Relaxed structures from a DFT study of B at the coincidence interface of Ir(111) with bcc Ta(110)

They can include metastable forms and reference structures, such as a clean host or a free molecule. Learned potentials proposed many of the starting structures, and made any amorphous part.

A slab (BIr72Ta40), relaxed in r2SCAN with the first 22 atoms held:
113
Lattice="-4.078 7.0634 0 -6.7967 -7.0634 0 0 0 33.3" pbc="T T F"
Ta -5.884 -4.932 13.444
Ta -3.513 -3.5 13.44
Ta -6.576 -2.019 13.402
Ta -9.434 -0.747 13.437
Ta -3.997 -0.747 13.437
Ta -7.019 0.836 13.43
Ta -1.581 0.836 13.43
Ta -4.524 2.131 13.444
Ta -2.153 3.563 13.44
Ta -5.216 5.044 13.402
Ir -7.077 -4.745 15.714
Ir -8.327 -2.372 15.716
Ir -5.56 -2.445 15.664
Ir -2.89 -2.372 15.716
Ir -2.92 2.25 15.705
Ir -8.357 2.25 15.705
Ir -5.717 2.318 15.714
Ir -4.201 4.618 15.664
Ir -7.022 -0.145 15.756
Ir -1.585 -0.145 15.756
Ir -9.772 0.006 15.806
Ir -4.335 0.006 15.806
Ta -7.44 -4.193 6.504
Ta -4.984 -2.781 6.501
Ta -7.979 -1.367 6.506
Ta -2.541 -1.368 6.506
Ta -5.535 0.044 6.504
Ta -0.097 0.045 6.504
Ta -8.525 1.454 6.51
Ta -3.088 1.454 6.51
Ta -6.08 2.871 6.504
Ta -3.624 4.282 6.501
Ta -3.495 -3.488 8.745
Ta -2.136 3.575 8.744
Ta -5.939 -4.899 8.756
Ta -6.487 -2.077 8.753
Ta -9.478 -0.661 8.752
Ta -4.04 -0.661 8.752
Ta -7.024 0.751 8.756
Ta -1.586 0.751 8.756
Ta -4.58 2.164 8.756
Ta -5.127 4.987 8.752
Ta -7.417 -4.201 11.082
Ta -5.004 -2.777 11.066
Ta -7.988 -1.364 11.079
Ta -2.551 -1.365 11.079
Ta -5.527 0.04 11.103
Ta -0.089 0.041 11.103
Ta -8.524 1.461 11.087
Ta -3.087 1.461 11.087
Ta -6.058 2.863 11.082
Ta -3.644 4.287 11.066
Ir -5.674 -5.526 18.014
Ir -7 -3.189 17.969
Ir -4.269 -3.22 17.989
Ir -5.648 -0.862 17.995
Ir -8.399 -0.83 18.011
Ir -2.96 -0.829 18.009
Ir -7.021 1.488 17.993
Ir -4.315 1.54 18.008
Ir -1.584 1.486 17.992
Ir -2.909 3.845 17.992
Ir -5.64 3.873 17.965
Ir -4.287 6.201 17.997
Ir -7.02 -6.339 20.204
Ir -8.362 -3.985 20.202
Ir -5.648 -3.972 20.203
Ir -9.733 -1.636 20.213
Ir -7.011 -1.63 20.211
Ir -4.295 -1.638 20.206
Ir -1.582 -1.631 20.208
Ir -8.377 0.733 20.207
Ir -5.656 0.725 20.203
Ir -2.942 0.728 20.204
Ir -7.003 3.082 20.203
Ir -4.29 3.089 20.205
Ir -7.013 -4.767 22.423
Ir -8.374 -2.413 22.434
Ir -5.654 -2.413 22.433
Ir -2.93 -2.412 22.435
Ir -9.731 -0.065 22.435
Ir -7.013 -0.06 22.423
Ir -4.293 -0.057 22.429
Ir -1.568 -0.054 22.427
Ir -8.37 2.291 22.432
Ir -5.653 2.294 22.424
Ir -2.931 2.296 22.433
Ir -4.288 4.649 22.428
Ir -5.642 -5.54 24.639
Ir -6.995 -3.195 24.639
Ir -4.29 -3.198 24.634
Ir -5.648 -0.856 24.644
Ir -2.938 -0.855 24.639
Ir -8.368 -0.844 24.639
Ir -7.019 1.518 24.641
Ir -4.297 1.51 24.633
Ir -1.572 1.512 24.632
Ir -5.666 3.867 24.637
Ir -2.934 3.86 24.642
Ir -4.298 6.218 24.64
Ir -7.022 -6.341 26.811
Ir -8.38 -3.984 26.811
Ir -9.734 -1.634 26.809
Ir -7.047 -1.611 26.804
Ir -8.376 0.684 26.802
Ir -5.657 0.726 26.82
Ir -2.923 0.734 26.81
Ir -4.288 3.085 26.811
Ir -5.619 5.453 26.801
Ir -5.733 -4.029 26.875
Ir -4.291 -1.534 26.874
Ir -6.937 3.038 26.876
B -4.298 -3.194 27.999

A slab (BIr72Ta40), relaxed in r2SCAN with the first 22 atoms held:
113
Lattice="-4.078 7.0634 0 -6.7967 -7.0634 0 0 0 33.3" pbc="T T F"
Ta -5.884 -4.932 13.444
Ta -3.513 -3.5 13.44
Ta -6.576 -2.019 13.402
Ta -9.434 -0.747 13.437
Ta -3.997 -0.747 13.437
Ta -7.019 0.836 13.43
Ta -1.581 0.836 13.43
Ta -4.524 2.131 13.444
Ta -2.153 3.563 13.44
Ta -5.216 5.044 13.402
Ir -7.077 -4.745 15.714
Ir -8.327 -2.372 15.716
Ir -5.56 -2.445 15.664
Ir -2.89 -2.372 15.716
Ir -2.92 2.25 15.705
Ir -8.357 2.25 15.705
Ir -5.717 2.318 15.714
Ir -4.201 4.618 15.664
Ir -7.022 -0.145 15.756
Ir -1.585 -0.145 15.756
Ir -9.772 0.006 15.806
Ir -4.335 0.006 15.806
B -3.494 -3.487 5.843
Ta -7.525 -4.253 6.495
Ta -5.341 -2.638 6.479
Ta -2.568 -1.475 6.467
Ta -8.034 -1.328 6.487
Ta -5.533 0.044 6.487
Ta -0.096 0.043 6.46
Ta -3.032 1.414 6.489
Ta -8.5 1.561 6.469
Ta -5.726 2.726 6.482
Ta -3.54 4.339 6.492
Ta -3.496 -3.489 8.627
Ta -5.96 -4.879 8.739
Ta -4.043 -0.685 8.74
Ta -9.492 -0.634 8.746
Ta -1.572 0.721 8.749
Ta -7.021 0.773 8.743
Ta -5.107 4.964 8.736
Ta -6.555 -2.038 8.838
Ta -4.511 2.122 8.84
Ta -2.136 3.574 8.787
Ta -7.409 -4.193 11.09
Ta -4.989 -2.784 11.063
Ta -8 -1.353 11.089
Ta -2.555 -1.386 11.061
Ta -5.527 0.04 11.106
Ta -0.089 0.04 11.104
Ta -3.074 1.447 11.098
Ta -8.518 1.479 11.069
Ta -6.073 2.868 11.078
Ta -3.653 4.279 11.075
Ir -5.675 -5.524 18.011
Ir -7 -3.191 17.967
Ir -4.269 -3.22 17.991
Ir -5.647 -0.862 17.995
Ir -8.398 -0.828 18.009
Ir -2.961 -0.828 18.01
Ir -7.021 1.488 17.994
Ir -4.316 1.539 18.012
Ir -1.584 1.487 17.994
Ir -2.909 3.843 17.991
Ir -5.641 3.873 17.967
Ir -4.288 6.202 17.995
Ir -7.016 -6.34 20.205
Ir -8.363 -3.983 20.204
Ir -5.649 -3.973 20.206
Ir -9.733 -1.636 20.206
Ir -7.016 -1.63 20.208
Ir -4.295 -1.636 20.206
Ir -1.578 -1.63 20.208
Ir -8.379 0.728 20.206
Ir -5.657 0.723 20.205
Ir -2.942 0.728 20.206
Ir -7.003 3.08 20.204
Ir -4.29 3.091 20.206
Ir -7.013 -4.766 22.426
Ir -8.371 -2.414 22.435
Ir -5.651 -2.414 22.432
Ir -2.934 -2.414 22.435
Ir -9.729 -0.058 22.431
Ir -7.011 -0.057 22.432
Ir -4.292 -0.058 22.431
Ir -1.574 -0.058 22.432
Ir -8.369 2.296 22.431
Ir -5.654 2.297 22.427
Ir -2.932 2.296 22.431
Ir -4.292 4.649 22.432
Ir -5.652 -5.552 24.639
Ir -7.01 -3.198 24.64
Ir -4.292 -3.198 24.642
Ir -8.372 -0.844 24.64
Ir -5.652 -0.844 24.641
Ir -2.935 -0.844 24.64
Ir -7.011 1.51 24.638
Ir -4.293 1.512 24.639
Ir -1.574 1.51 24.638
Ir -5.651 3.865 24.64
Ir -2.932 3.865 24.642
Ir -4.293 6.22 24.641
Ir -7.013 -6.334 26.81
Ir -8.372 -3.983 26.811
Ir -5.654 -3.981 26.811
Ir -9.732 -1.626 26.811
Ir -7.013 -1.628 26.811
Ir -4.295 -1.626 26.811
Ir -1.576 -1.628 26.811
Ir -8.37 0.727 26.81
Ir -5.654 0.729 26.81
Ir -2.933 0.727 26.81
Ir -7.013 3.081 26.811
Ir -4.294 3.082 26.811

A slab (BIr72Ta40), relaxed in r2SCAN with the first 22 atoms held:
113
Lattice="-4.078 7.0634 0 -6.7967 -7.0634 0 0 0 33.3" pbc="T T F"
Ta -5.884 -4.932 13.444
Ta -3.513 -3.5 13.44
Ta -6.576 -2.019 13.402
Ta -9.434 -0.747 13.437
Ta -3.997 -0.747 13.437
Ta -7.019 0.836 13.43
Ta -1.581 0.836 13.43
Ta -4.524 2.131 13.444
Ta -2.153 3.563 13.44
Ta -5.216 5.044 13.402
Ir -7.077 -4.745 15.714
Ir -8.327 -2.372 15.716
Ir -5.56 -2.445 15.664
Ir -2.89 -2.372 15.716
Ir -2.92 2.25 15.705
Ir -8.357 2.25 15.705
Ir -5.717 2.318 15.714
Ir -4.201 4.618 15.664
Ir -7.022 -0.145 15.756
Ir -1.585 -0.145 15.756
Ir -9.772 0.006 15.806
Ir -4.335 0.006 15.806
Ta -7.439 -4.193 6.504
Ta -4.983 -2.781 6.501
Ta -7.978 -1.368 6.506
Ta -2.541 -1.368 6.506
Ta -5.533 0.044 6.504
Ta -0.097 0.044 6.504
Ta -8.525 1.454 6.509
Ta -3.087 1.454 6.51
Ta -6.08 2.87 6.504
Ta -3.624 4.282 6.502
Ta -3.495 -3.489 8.745
Ta -2.136 3.575 8.745
Ta -5.938 -4.9 8.756
Ta -6.486 -2.077 8.752
Ta -9.477 -0.661 8.752
Ta -4.04 -0.662 8.753
Ta -7.023 0.75 8.755
Ta -1.586 0.75 8.756
Ta -4.579 2.163 8.756
Ta -5.127 4.986 8.753
Ta -7.417 -4.201 11.082
Ta -5.003 -2.777 11.066
Ta -7.987 -1.366 11.078
Ta -2.55 -1.365 11.079
Ta -5.526 0.04 11.102
Ta -0.089 0.04 11.102
Ta -8.524 1.46 11.087
Ta -3.087 1.46 11.088
Ta -6.058 2.863 11.082
Ta -3.643 4.287 11.067
Ir -5.674 -5.524 18.013
Ir -7 -3.191 17.967
Ir -4.269 -3.22 17.99
Ir -5.648 -0.863 17.998
Ir -8.394 -0.83 18.012
Ir -2.962 -0.829 18.007
Ir -7.02 1.488 17.995
Ir -4.315 1.539 18.011
Ir -1.583 1.488 17.992
Ir -2.909 3.844 17.99
Ir -5.641 3.873 17.966
Ir -4.286 6.201 17.994
Ir -7.017 -6.342 20.203
Ir -8.367 -3.988 20.202
Ir -5.646 -3.975 20.208
Ir -9.737 -1.637 20.206
Ir -7.016 -1.629 20.216
Ir -4.289 -1.633 20.209
Ir -1.578 -1.63 20.205
Ir -8.379 0.729 20.202
Ir -5.656 0.726 20.204
Ir -2.941 0.727 20.204
Ir -6.999 3.08 20.203
Ir -4.292 3.089 20.207
Ir -7.013 -4.769 22.427
Ir -8.362 -2.408 22.42
Ir -5.658 -2.421 22.404
Ir -2.933 -2.414 22.439
Ir -9.728 -0.06 22.431
Ir -7.01 -0.054 22.436
Ir -4.291 -0.059 22.435
Ir -1.574 -0.059 22.433
Ir -8.367 2.293 22.433
Ir -5.653 2.296 22.434
Ir -2.931 2.295 22.433
Ir -4.291 4.649 22.436
Ir -5.643 -5.546 24.637
Ir -7.01 -3.2 24.638
Ir -4.295 -3.195 24.619
Ir -5.653 -0.853 24.62
Ir -8.365 -0.842 24.641
Ir -2.94 -0.849 24.648
Ir -7.001 1.515 24.649
Ir -4.304 1.516 24.648
Ir -1.582 1.51 24.636
Ir -5.65 3.854 24.65
Ir -2.929 3.866 24.617
Ir -4.293 6.214 24.637
Ir -7.01 -6.326 26.805
Ir -8.381 -3.984 26.801
Ir -5.645 -3.986 26.803
Ir -9.727 -1.639 26.802
Ir -7.012 -1.627 26.803
Ir -4.297 -1.628 26.803
Ir -1.572 -1.589 26.81
Ir -8.406 0.705 26.809
Ir -2.899 0.707 26.811
Ir -5.655 0.657 26.917
Ir -7.066 3.114 26.917
Ir -4.242 3.115 26.917
B -5.654 2.29 28.083
